Relaxed structures: Pnma BaCu2S2(001) on P3121 Te(10-10)

3 cells of BaCu2S2(001) on 4 of Te(10-10), with [100] along [1-210]; the film is strained by −0.9% and −2.8% in the plane and +1.6% along its normal. The learned potential PET-MAD placed the film on the substrate, for up to three pairs of terminations. DFT then relaxed up to 6 Å on each side of the interface, with the rest of the substrate held and the rest of the film rigid, and the same atoms of each slab alone.

The interface (30 Ba, 60 Cu, 60 S and 72 Te atoms), relaxed in r2SCAN+rVV10:
222
Lattice="8.9331 0 0 0 11.9007 0 0 0 64" pbc="T T F"
Te 2.749 5.838 7.692
Te 7.215 5.838 7.692
Te 2.749 11.788 7.692
Te 7.215 11.788 7.692
Te 1.069 1.902 8.605
Te 5.535 1.902 8.605
Te 1.069 7.852 8.605
Te 5.535 7.852 8.605
Te 2.817 3.876 9.717
Te 7.284 3.876 9.717
Te 2.817 9.826 9.717
Te 7.284 9.826 9.717
Te 0.573 5.936 11.613
Te 5.039 5.936 11.613
Te 0.573 11.886 11.613
Te 5.039 11.886 11.613
Te 3.282 1.983 12.626
Te 7.748 1.983 12.626
Te 3.282 7.934 12.626
Te 7.748 7.934 12.626
Te 0.592 3.967 13.652
Te 5.059 3.967 13.652
Te 0.592 9.917 13.652
Te 5.059 9.917 13.652
Te 2.826 0 15.468
Te 7.292 0 15.468
Te 2.826 5.95 15.468
Te 7.292 5.95 15.468
Te 1.048 1.983 16.494
Te 5.515 1.983 16.494
Te 1.048 7.934 16.494
Te 5.515 7.934 16.494
Te 2.826 3.967 17.52
Te 7.292 3.967 17.52
Te 2.826 9.917 17.52
Te 7.292 9.917 17.52
Te 0.592 0 19.336
Te 5.059 0 19.336
Te 0.592 5.95 19.336
Te 5.059 5.95 19.336
Te 3.282 1.983 20.362
Te 7.748 1.983 20.362
Te 3.282 7.934 20.362
Te 7.748 7.934 20.362
Te 0.592 3.967 21.388
Te 5.059 3.967 21.388
Te 0.592 9.917 21.388
Te 5.059 9.917 21.388
Te 2.826 0 23.204
Te 7.292 0 23.204
Te 2.826 5.95 23.204
Te 7.292 5.95 23.204
Te 1.048 1.983 24.23
Te 5.515 1.983 24.23
Te 1.048 7.934 24.23
Te 5.515 7.934 24.23
Te 7.266 3.946 25.22
Te 7.292 9.931 25.235
Te 2.824 3.974 25.258
Te 2.9 9.943 25.272
Te 0.726 11.853 26.816
Te 0.551 5.888 26.9
Te 5.005 5.657 27.577
Te 5.422 11.462 27.789
Te 7.604 1.65 27.856
Te 3.082 7.699 28.059
Te 7.87 7.922 28.14
Te 0.703 3.741 28.705
Te 0.896 9.919 28.925
Te 3.665 0.467 29.907
Te 3.813 4.624 30.022
Cu 6.643 0.561 30.08
Te 4.81 8.53 30.139
Cu 8.528 8.037 30.627
Cu 8.232 4.359 30.687
Cu 4.883 2.494 30.893
S 7.088 2.461 31.335
S 7.017 10.556 31.32
S 7.232 6.249 31.427
Cu 4.899 6.365 31.546
Cu 0.33 10.368 31.595
Cu 4.671 10.643 31.573
Cu 0.34 2.359 31.931
Cu 0.511 6.262 32.157
S 1.193 0.393 32.334
S 1.194 8.372 32.298
Cu 3.516 8.434 32.375
Cu 3.444 0.737 32.499
S 1.315 4.269 32.453
Cu 3.602 4.372 32.642
Ba 6.803 8.431 33.706
Ba 6.784 0.48 33.769
S 4.178 2.453 33.799
Ba 6.764 4.379 33.826
S 4.141 6.424 33.756
S 4.089 10.352 33.785
Ba 2.062 8.377 35.348
Ba 2.047 0.434 35.364
Ba 2.055 4.41 35.438
S 8.509 2.42 35.619
S 8.499 6.396 35.601
S 8.502 10.353 35.606
Cu 4.887 6.42 35.921
Cu 4.865 10.38 35.938
Cu 4.775 2.436 36.02
Cu 7.9 0.432 36.812
S 5.566 0.463 36.836
S 5.566 4.43 36.836
Cu 7.9 4.399 36.812
S 5.566 8.397 36.836
Cu 7.9 8.366 36.812
Cu 0.424 2.449 37.737
S 2.755 2.413 37.711
Cu 0.424 6.416 37.737
S 2.755 6.38 37.711
S 2.755 10.346 37.711
Cu 0.424 10.383 37.737
Cu 3.608 0.418 38.486
Cu 3.608 4.385 38.486
Cu 3.608 8.352 38.486
S 8.763 0.439 39.031
S 8.763 4.406 39.031
S 8.763 8.373 39.031
Ba 6.25 2.417 39.13
Ba 6.25 6.383 39.13
Ba 6.25 10.35 39.13
Ba 1.784 2.42 40.662
Ba 1.784 6.387 40.662
Ba 1.784 10.354 40.662
S 4.297 0.435 40.761
S 4.297 4.402 40.761
S 4.297 8.369 40.761
Cu 8.075 0.424 41.309
Cu 8.075 4.391 41.309
Cu 8.075 8.357 41.309
Cu 4.889 2.447 42.055
S 7.22 2.416 42.08
Cu 4.889 6.414 42.055
S 7.22 6.383 42.08
Cu 4.889 10.381 42.055
S 7.22 10.35 42.08
Cu 3.434 0.437 42.981
S 1.099 0.463 42.955
S 1.099 4.43 42.955
Cu 3.434 4.404 42.981
S 1.099 8.397 42.955
Cu 3.434 8.37 42.981
Cu 0.247 2.455 43.729
Cu 0.247 6.422 43.729
Cu 0.247 10.389 43.729
S 4.022 2.441 44.272
S 4.022 6.408 44.272
S 4.022 10.375 44.272
Ba 6.538 0.46 44.376
Ba 6.538 4.427 44.376
Ba 6.538 8.393 44.376
Ba 2.071 0.456 45.904
Ba 2.071 4.423 45.904
Ba 2.071 8.39 45.904
S 8.49 2.441 46.007
S 8.49 6.407 46.007
S 8.49 10.374 46.007
Cu 4.711 2.454 46.552
Cu 4.711 6.421 46.552
Cu 4.711 10.388 46.552
Cu 7.9 0.432 47.299
S 5.566 0.463 47.323
S 5.566 4.43 47.323
Cu 7.9 4.399 47.299
S 5.566 8.397 47.323
Cu 7.9 8.366 47.299
Cu 0.424 2.449 48.225
S 2.755 2.413 48.198
Cu 0.424 6.416 48.225
S 2.755 6.38 48.198
S 2.755 10.346 48.198
Cu 0.424 10.383 48.225
Cu 3.608 0.418 48.973
Cu 3.608 4.385 48.973
Cu 3.608 8.352 48.973
S 8.763 0.439 49.518
S 8.763 4.406 49.518
S 8.763 8.373 49.518
Ba 6.25 2.417 49.617
Ba 6.25 6.383 49.617
Ba 6.25 10.35 49.617
Ba 1.809 2.417 51.121
Ba 1.809 6.384 51.121
Ba 1.809 10.351 51.121
S 4.325 0.435 51.232
S 4.325 4.402 51.232
S 4.325 8.369 51.232
Cu 8.039 0.435 51.756
Cu 8.039 4.402 51.756
Cu 8.039 8.369 51.756
Cu 4.877 2.423 52.552
S 7.219 2.418 52.573
Cu 4.877 6.39 52.552
S 7.219 6.385 52.573
Cu 4.877 10.357 52.552
S 7.219 10.352 52.573
S 1.149 0.436 53.354
S 1.149 4.403 53.354
S 1.149 8.37 53.354
Cu 3.475 0.435 53.456
Cu 3.475 4.402 53.456
Cu 3.475 8.369 53.456
Cu 0.203 2.418 54.126
Cu 0.203 6.385 54.126
Cu 0.203 10.352 54.126
S 4.072 2.418 54.789
S 4.072 6.385 54.789
S 4.072 10.352 54.789
Ba 6.606 0.434 54.928
Ba 6.606 4.401 54.928
Ba 6.606 8.368 54.928
Ba 1.896 0.435 56.205
Ba 1.896 4.402 56.205
Ba 1.896 8.369 56.205
S 8.56 2.416 56.349
S 8.56 6.383 56.349
S 8.56 10.349 56.349

The strained slab of Pnma BaCu2S2(001) alone (30 Ba, 60 Cu and 60 S atoms), relaxed in r2SCAN+rVV10:
150
Lattice="8.9331 0 0 0 11.9007 0 0 0 40.32" pbc="T T F"
S 6.95 6.453 7.214
Cu 6.817 0.518 7.529
S 6.936 2.683 7.61
S 6.984 10.261 7.65
Cu 8.482 5.048 7.879
Cu 8.561 7.75 7.894
Cu 8.922 2.159 8.47
Cu 5.329 6.433 8.596
Cu 0.097 10.397 8.55
Cu 5.148 2.145 8.686
Cu 5.148 10.643 8.688
S 1.212 4.146 9.055
Cu 1.304 6.329 9.055
S 1.333 8.521 9.073
S 1.124 0.394 9.168
Cu 3.369 0.465 9.429
Cu 3.437 4.476 9.488
Cu 3.591 8.393 9.482
S 4.26 6.396 10.482
S 4.108 2.458 10.566
Ba 6.91 4.341 10.568
Ba 6.927 8.437 10.564
S 4.124 10.374 10.583
Ba 6.995 0.422 10.666
Ba 2.072 0.434 12.234
Ba 2.092 8.367 12.245
Ba 2.072 4.393 12.258
S 8.55 2.424 12.415
S 8.546 6.38 12.373
S 8.559 10.327 12.415
Cu 4.923 2.433 12.732
Cu 5.01 6.403 12.694
Cu 4.931 10.374 12.745
Cu 7.927 0.424 13.615
S 5.593 0.455 13.639
S 5.593 4.422 13.639
Cu 7.927 4.39 13.615
S 5.593 8.389 13.639
Cu 7.927 8.357 13.615
Cu 0.451 2.441 14.541
S 2.782 2.404 14.514
Cu 0.451 6.408 14.541
S 2.782 6.371 14.514
S 2.782 10.338 14.514
Cu 0.451 10.374 14.541
Cu 3.635 0.41 15.289
Cu 3.635 4.377 15.289
Cu 3.635 8.344 15.289
S 8.791 0.431 15.834
S 8.791 4.398 15.834
S 8.791 8.365 15.834
Ba 6.278 2.408 15.934
Ba 6.278 6.375 15.934
Ba 6.278 10.342 15.934
Ba 1.811 2.412 17.465
Ba 1.811 6.379 17.465
Ba 1.811 10.346 17.465
S 4.324 0.427 17.564
S 4.324 4.394 17.564
S 4.324 8.361 17.564
Cu 8.102 0.415 18.112
Cu 8.102 4.382 18.112
Cu 8.102 8.349 18.112
Cu 4.916 2.439 18.858
S 7.247 2.408 18.883
Cu 4.916 6.406 18.858
S 7.247 6.375 18.883
S 7.247 10.342 18.883
Cu 4.916 10.373 18.858
Cu 3.461 0.428 19.784
S 1.126 0.455 19.759
S 1.126 4.422 19.759
Cu 3.461 4.395 19.784
S 1.126 8.389 19.759
Cu 3.461 8.362 19.784
Cu 0.274 2.447 20.532
Cu 0.274 6.414 20.532
Cu 0.274 10.38 20.532
S 4.049 2.433 21.075
S 4.049 6.4 21.075
S 4.049 10.367 21.075
Ba 6.565 0.451 21.179
Ba 6.565 4.418 21.179
Ba 6.565 8.385 21.179
Ba 2.098 0.448 22.707
Ba 2.098 4.415 22.707
Ba 2.098 8.382 22.707
S 8.518 2.432 22.811
S 8.518 6.399 22.811
S 8.518 10.366 22.811
Cu 4.738 2.446 23.355
Cu 4.738 6.413 23.355
Cu 4.738 10.38 23.355
Cu 7.927 0.424 24.102
S 5.593 0.455 24.127
S 5.593 4.422 24.127
Cu 7.927 4.39 24.102
S 5.593 8.389 24.127
Cu 7.927 8.357 24.102
Cu 0.451 2.441 25.028
S 2.782 2.404 25.001
Cu 0.451 6.408 25.028
S 2.782 6.371 25.001
S 2.782 10.338 25.001
Cu 0.451 10.374 25.028
Cu 3.635 0.41 25.776
Cu 3.635 4.377 25.776
Cu 3.635 8.344 25.776
S 8.791 0.431 26.321
S 8.791 4.398 26.321
S 8.791 8.365 26.321
Ba 6.278 2.408 26.421
Ba 6.278 6.375 26.421
Ba 6.278 10.342 26.421
Ba 1.837 2.409 27.924
Ba 1.837 6.376 27.924
Ba 1.837 10.343 27.924
S 4.352 0.426 28.035
S 4.352 4.393 28.035
S 4.352 8.36 28.035
Cu 8.066 0.426 28.559
Cu 8.066 4.393 28.559
Cu 8.066 8.36 28.559
Cu 4.904 2.415 29.356
S 7.246 2.41 29.377
Cu 4.904 6.382 29.356
S 7.246 6.377 29.377
Cu 4.904 10.349 29.356
S 7.246 10.344 29.377
S 1.176 0.427 30.157
S 1.176 4.394 30.157
S 1.176 8.361 30.157
Cu 3.503 0.427 30.26
Cu 3.503 4.394 30.26
Cu 3.503 8.361 30.26
Cu 0.231 2.41 30.93
Cu 0.231 6.377 30.93
Cu 0.231 10.344 30.93
S 4.099 2.41 31.593
S 4.099 6.377 31.593
S 4.099 10.343 31.593
Ba 6.633 0.426 31.731
Ba 6.633 4.393 31.731
Ba 6.633 8.36 31.731
Ba 1.923 0.427 33.008
Ba 1.923 4.394 33.008
Ba 1.923 8.361 33.008
S 8.587 2.407 33.153
S 8.587 6.374 33.153
S 8.587 10.341 33.153

The interface (30 Ba, 60 Cu, 60 S and 72 Te atoms), relaxed in r2SCAN+rVV10:
222
Lattice="8.9331 0 0 0 11.9007 0 0 0 64" pbc="T T F"
Te 2.749 5.838 7.67
Te 7.215 5.838 7.67
Te 2.749 11.788 7.67
Te 7.215 11.788 7.67
Te 1.069 1.902 8.582
Te 5.535 1.902 8.582
Te 1.069 7.852 8.582
Te 5.535 7.852 8.582
Te 2.817 3.876 9.694
Te 7.284 3.876 9.694
Te 2.817 9.826 9.694
Te 7.284 9.826 9.694
Te 0.573 5.936 11.59
Te 5.039 5.936 11.59
Te 0.573 11.886 11.59
Te 5.039 11.886 11.59
Te 3.282 1.983 12.604
Te 7.748 1.983 12.604
Te 3.282 7.934 12.604
Te 7.748 7.934 12.604
Te 0.592 3.967 13.63
Te 5.059 3.967 13.63
Te 0.592 9.917 13.63
Te 5.059 9.917 13.63
Te 2.826 0 15.446
Te 7.292 0 15.446
Te 2.826 5.95 15.446
Te 7.292 5.95 15.446
Te 1.048 1.983 16.472
Te 5.515 1.983 16.472
Te 1.048 7.934 16.472
Te 5.515 7.934 16.472
Te 2.826 3.967 17.498
Te 7.292 3.967 17.498
Te 2.826 9.917 17.498
Te 7.292 9.917 17.498
Te 0.592 0 19.314
Te 5.059 0 19.314
Te 0.592 5.95 19.314
Te 5.059 5.95 19.314
Te 3.282 1.983 20.34
Te 7.748 1.983 20.34
Te 3.282 7.934 20.34
Te 7.748 7.934 20.34
Te 0.592 3.967 21.366
Te 5.059 3.967 21.366
Te 0.592 9.917 21.366
Te 5.059 9.917 21.366
Te 2.826 0 23.182
Te 7.292 0 23.182
Te 2.826 5.95 23.182
Te 7.292 5.95 23.182
Te 1.048 1.983 24.208
Te 5.515 1.983 24.208
Te 1.048 7.934 24.208
Te 5.515 7.934 24.208
Te 2.79 4.002 25.213
Te 7.317 3.957 25.216
Te 2.767 9.92 25.222
Te 7.249 9.935 25.24
Te 5.172 5.953 26.893
Te 5.002 11.885 26.976
Te 0.454 0.051 27.42
Te 7.368 1.853 28.118
Te 3.237 1.978 28.085
Te 3.429 7.797 28.211
Te 0.707 5.706 28.279
Te 5.232 9.827 28.914
Te 4.966 4.064 28.964
Te 0.237 8.188 29.64
Te 0.197 3.434 29.799
Te 0.509 11.309 30.144
Ba 2.698 5.78 31.626
Ba 2.891 1.711 31.811
Ba 2.966 9.643 31.845
S 5.315 7.655 31.983
Cu 8.321 7.71 31.971
S 5.412 3.751 32.134
Cu 7.952 3.75 32.053
S 5.436 11.657 32.081
Cu 7.843 11.666 32.128
Cu 6.432 5.782 32.331
Cu 6.413 9.559 32.357
Cu 6.378 1.77 32.471
S 8.601 5.728 33.04
S 8.596 1.757 33.075
S 8.572 9.691 33.107
S 2.32 3.74 34.093
S 2.315 7.682 34.132
S 2.325 11.665 34.134
Cu 4.639 3.752 34.247
Cu 4.662 7.648 34.176
Cu 4.669 11.662 34.223
Cu 1.408 1.756 34.798
Cu 1.429 5.703 34.799
Cu 1.416 9.679 34.808
Ba 7.713 3.741 35.411
Ba 7.715 7.692 35.39
Ba 7.711 11.666 35.439
S 5.239 1.748 35.468
S 5.239 5.715 35.467
S 5.233 9.669 35.453
Ba 3.244 3.727 37.024
Ba 3.244 7.694 37.024
Ba 3.244 11.661 37.024
S 0.731 1.744 37.123
S 0.731 5.711 37.123
S 0.731 9.678 37.123
Cu 5.886 1.756 37.671
Cu 5.886 5.723 37.671
Cu 5.886 9.69 37.671
Cu 0.139 3.699 38.416
S 6.741 3.731 38.442
Cu 0.139 7.666 38.416
S 6.741 7.697 38.442
Cu 0.139 11.633 38.416
S 6.741 11.664 38.442
Cu 1.594 1.743 39.343
S 3.929 1.717 39.317
Cu 1.594 5.71 39.343
S 3.929 5.684 39.317
Cu 1.594 9.677 39.343
S 3.929 9.65 39.317
Cu 4.78 3.692 40.091
Cu 4.78 7.659 40.091
Cu 4.78 11.626 40.091
S 1.005 3.705 40.634
S 1.005 7.672 40.634
S 1.005 11.639 40.634
Ba 7.423 1.72 40.737
Ba 7.423 5.687 40.737
Ba 7.423 9.654 40.737
Ba 2.957 1.724 42.266
Ba 2.957 5.691 42.266
Ba 2.957 9.658 42.266
S 5.47 3.706 42.369
S 5.47 7.673 42.369
S 5.47 11.64 42.369
Cu 0.316 3.692 42.914
Cu 0.316 7.659 42.914
Cu 0.316 11.626 42.914
Cu 6.061 1.748 43.661
S 8.395 1.717 43.685
Cu 6.061 5.715 43.661
S 8.395 5.684 43.685
Cu 6.061 9.682 43.661
S 8.395 9.651 43.685
S 2.272 3.734 44.56
Cu 4.604 3.698 44.587
S 2.272 7.701 44.56
Cu 4.604 7.665 44.587
Cu 4.604 11.632 44.587
S 2.272 11.668 44.56
Cu 1.42 1.762 45.335
Cu 1.42 5.728 45.335
Cu 1.42 9.695 45.335
S 5.197 1.74 45.88
S 5.197 5.707 45.88
S 5.197 9.674 45.88
Ba 7.71 3.73 45.979
Ba 7.71 7.697 45.979
Ba 7.71 11.664 45.979
Ba 3.244 3.727 47.511
Ba 3.244 7.694 47.511
Ba 3.244 11.661 47.511
S 0.731 1.744 47.61
S 0.731 5.711 47.61
S 0.731 9.678 47.61
Cu 5.886 1.756 48.158
Cu 5.886 5.723 48.158
Cu 5.886 9.69 48.158
Cu 0.139 3.699 48.904
S 6.741 3.731 48.929
Cu 0.139 7.666 48.904
S 6.741 7.697 48.929
Cu 0.139 11.633 48.904
S 6.741 11.664 48.929
Cu 1.594 1.743 49.83
S 3.929 1.717 49.804
Cu 1.594 5.71 49.83
S 3.929 5.684 49.804
Cu 1.594 9.677 49.83
S 3.929 9.65 49.804
Cu 4.78 3.692 50.578
Cu 4.78 7.659 50.578
Cu 4.78 11.626 50.578
S 1.005 3.705 51.121
S 1.005 7.672 51.121
S 1.005 11.639 51.121
Ba 7.423 1.72 51.225
Ba 7.423 5.687 51.225
Ba 7.423 9.654 51.225
Ba 3.044 1.719 52.813
S 5.468 3.701 52.821
Ba 3.044 5.686 52.813
S 5.468 7.668 52.821
Ba 3.044 9.653 52.813
S 5.468 11.635 52.821
Cu 0.235 3.696 53.28
Cu 0.235 7.662 53.28
Cu 0.235 11.629 53.28
Cu 5.966 1.716 54.108
S 8.371 1.713 54.092
Cu 5.966 5.683 54.108
S 8.371 5.68 54.092
Cu 5.966 9.65 54.108
S 8.371 9.647 54.092
Cu 1.321 1.729 55.417
Cu 1.321 5.696 55.417
Cu 1.321 9.663 55.417
S 2.242 3.71 55.466
S 2.242 7.677 55.466
S 2.242 11.644 55.466
Cu 4.387 3.701 55.994
Cu 4.387 7.668 55.994
Cu 4.387 11.635 55.994
S 5.402 1.717 56.345
Ba 7.66 3.701 56.315
S 5.402 5.684 56.345
Ba 7.66 7.668 56.315
S 5.402 9.651 56.345
Ba 7.66 11.634 56.315

The strained slab of Pnma BaCu2S2(001) alone (30 Ba, 60 Cu and 60 S atoms), relaxed in r2SCAN+rVV10:
150
Lattice="8.9331 0 0 0 11.9007 0 0 0 38.4" pbc="T T F"
S 4.905 3.705 6.907
S 4.901 7.701 6.9
S 4.907 11.664 6.919
Ba 2.498 1.737 7.094
Ba 2.47 5.706 7.074
Ba 2.483 9.674 7.084
Cu 7.235 3.702 7.366
Cu 7.271 7.702 7.36
Cu 7.206 11.668 7.373
Cu 5.781 5.713 7.747
S 8.195 5.7 7.846
S 8.197 1.734 7.877
Cu 5.77 9.657 7.947
S 8.199 9.686 7.862
Cu 5.764 1.748 8.103
Cu 4.57 3.82 9.201
Cu 4.58 7.638 9.204
Cu 4.558 11.608 9.212
S 2.124 3.728 9.307
S 2.125 7.687 9.304
S 2.121 11.654 9.312
Cu 1.542 1.742 10.151
Cu 1.549 5.709 10.156
Cu 1.545 9.668 10.153
S 5.221 1.74 10.507
Ba 7.754 3.728 10.497
S 5.23 5.711 10.525
Ba 7.756 7.688 10.492
S 5.229 9.665 10.508
Ba 7.753 11.655 10.501
Ba 3.289 3.721 12.173
Ba 3.289 7.688 12.173
Ba 3.289 11.655 12.173
S 0.776 1.739 12.272
S 0.776 5.706 12.272
S 0.776 9.672 12.272
Cu 5.931 1.75 12.82
Cu 5.931 5.717 12.82
Cu 5.931 9.684 12.82
Cu 0.184 3.693 13.566
S 6.787 3.725 13.591
Cu 0.184 7.66 13.566
S 6.787 7.692 13.591
Cu 0.184 11.627 13.566
S 6.787 11.659 13.591
Cu 1.639 1.737 14.492
S 3.974 1.711 14.467
Cu 1.639 5.704 14.492
S 3.974 5.678 14.467
S 3.974 9.645 14.467
Cu 1.639 9.671 14.492
Cu 4.826 3.686 15.24
Cu 4.826 7.653 15.24
Cu 4.826 11.62 15.24
S 1.051 3.7 15.783
S 1.051 7.667 15.783
S 1.051 11.633 15.783
Ba 7.468 1.714 15.887
Ba 7.468 5.681 15.887
Ba 7.468 9.648 15.887
Ba 3.002 1.718 17.416
Ba 3.002 5.685 17.416
Ba 3.002 9.652 17.416
S 5.516 3.7 17.519
S 5.516 7.667 17.519
S 5.516 11.634 17.519
Cu 0.362 3.687 18.064
Cu 0.362 7.654 18.064
Cu 0.362 11.62 18.064
Cu 6.107 1.742 18.81
S 8.441 1.711 18.835
Cu 6.107 5.709 18.81
S 8.441 5.678 18.835
S 8.441 9.645 18.835
Cu 6.107 9.676 18.81
S 2.318 3.728 19.71
Cu 4.65 3.692 19.736
S 2.318 7.695 19.71
Cu 4.65 7.659 19.736
Cu 4.65 11.626 19.736
S 2.318 11.662 19.71
Cu 1.466 1.756 20.485
Cu 1.466 5.723 20.485
Cu 1.466 9.69 20.485
S 5.243 1.735 21.029
S 5.243 5.702 21.029
S 5.243 9.668 21.029
Ba 7.756 3.724 21.129
Ba 7.756 7.691 21.129
Ba 7.756 11.658 21.129
Ba 3.289 3.721 22.66
Ba 3.289 7.688 22.66
Ba 3.289 11.655 22.66
S 0.776 1.739 22.759
S 0.776 5.706 22.759
S 0.776 9.672 22.759
Cu 5.931 1.75 23.308
Cu 5.931 5.717 23.308
Cu 5.931 9.684 23.308
Cu 0.184 3.693 24.053
S 6.787 3.725 24.079
Cu 0.184 7.66 24.053
S 6.787 7.692 24.079
Cu 0.184 11.627 24.053
S 6.787 11.659 24.079
Cu 1.639 1.737 24.98
S 3.974 1.711 24.954
Cu 1.639 5.704 24.98
S 3.974 5.678 24.954
S 3.974 9.645 24.954
Cu 1.639 9.671 24.98
Cu 4.826 3.686 25.727
Cu 4.826 7.653 25.727
Cu 4.826 11.62 25.727
S 1.051 3.7 26.27
S 1.051 7.667 26.27
S 1.051 11.633 26.27
Ba 7.468 1.714 26.374
Ba 7.468 5.681 26.374
Ba 7.468 9.648 26.374
Ba 3.09 1.713 27.962
S 5.513 3.696 27.97
Ba 3.09 5.68 27.962
S 5.513 7.663 27.97
Ba 3.09 9.647 27.962
S 5.513 11.629 27.97
Cu 0.281 3.69 28.429
Cu 0.281 7.657 28.429
Cu 0.281 11.623 28.429
S 8.417 1.707 29.241
S 8.417 5.674 29.241
S 8.417 9.641 29.241
Cu 6.012 1.71 29.257
Cu 6.012 5.677 29.257
Cu 6.012 9.644 29.257
Cu 1.367 1.723 30.567
S 2.288 3.704 30.616
Cu 1.367 5.69 30.567
S 2.288 7.671 30.616
Cu 1.367 9.657 30.567
S 2.288 11.638 30.616
Cu 4.433 3.695 31.144
Cu 4.433 7.662 31.144
Cu 4.433 11.629 31.144
S 5.448 1.712 31.494
Ba 7.706 3.695 31.465
S 5.448 5.678 31.494
Ba 7.706 7.662 31.465
S 5.448 9.645 31.494
Ba 7.706 11.629 31.465
